Crystal record: Ir2PtAl3 (Cmmm)

Ir2PtAl3 was modelled from Ru2PtAl3 (Cmmm; itself a constructed crystal) by replacing Ru by Ir.

Structure relaxed by r2SCAN in our DFT code. Relaxed separately: the hybrid HSE06 (our DFT code), PBEsol (our DFT code) and the machine-learned potential MACE-MPA-0.

Computing times, on virtual CPUs of a shared AMD EPYC server
Method | k-points | One run
r2SCAN (our DFT code) | 9×9×12 | 66 s on 1 CPU
r2SCAN (VASP) | 9×9×12 | not given
PBEsol (our DFT code) | 9×9×12 | 51 s on 1 CPU
OFR2 (VASP) | 9×9×12 | not given
r2SCAN+rVV10 (our DFT code) | 9×9×12 | 38 s on 1 CPU
HSE06 (our DFT code) | 7×7×10 | 47 s on 4 CPUs
HISS (our DFT code) | 7×7×10 | 47 s on 4 CPUs
MACE-MPA-0 | n/a | under 1 s on 1 CPU
One run is the wall time to compute the 6-atom cell from scratch, at fixed geometry with those k-points, plus any analysis of its bands, orbitals and charges, which differs between methods.

HSE06 tends to make a metal's bands too wide and its moments too large, so a GGA is often nearer to measurement. The density of states is a broadened average over interpolated bands, and can be 20% or more from the value at the Fermi level itself. A review of the runs doubts the density of states, as the average over energy may be far from the value at the Fermi level itself, and can even change the other way.

The crystal is orthorhombic (Cmmm). Its primitive cell in JSON:
{"lattice_angstrom": [[2.0314, -6.0987, 0.0], [2.0314, 6.0987, 0.0], [0.0, 0.0, 3.3352]], "species": ["Al", "Al", "Al", "Ir", "Ir", "Pt"], "fractional": [[0.5, 0.5, 0.5], [0.8298, 0.1702, 0.5], [0.1702, 0.8298, 0.5], [0.6652, 0.3348, 0.0], [0.3348, 0.6652, 0.0], [0.0, 0.0, 0.0]]}

At 0 K, PBEsol finds no imaginary vibration at the zone centre.

Property | Method and value
Formation energy (eV/atom) | r2SCAN gives −1.009, HSE06 gives −1.126, PBEsol gives −0.925, MACE-MPA-0 gives −0.927
Volume per atom (Å³) | r2SCAN gives 13.77, HSE06 gives 13.69, PBEsol gives 13.71, MACE-MPA-0 gives 14.08
Bulk modulus (GPa) | PBEsol gives 232, MACE-MPA-0 gives 246
Density of states at E_F (states/eV per atom) | r2SCAN gives 0.18, HSE06 gives 0.18, PBEsol gives 0.19
Shear modulus (GPa) | PBEsol gives 115, MACE-MPA-0 gives 86
Debye temperature from elasticity (K) | PBEsol gives 407, MACE-MPA-0 gives 356

It has no band gap in r2SCAN. It has none in HSE06 or HISS either.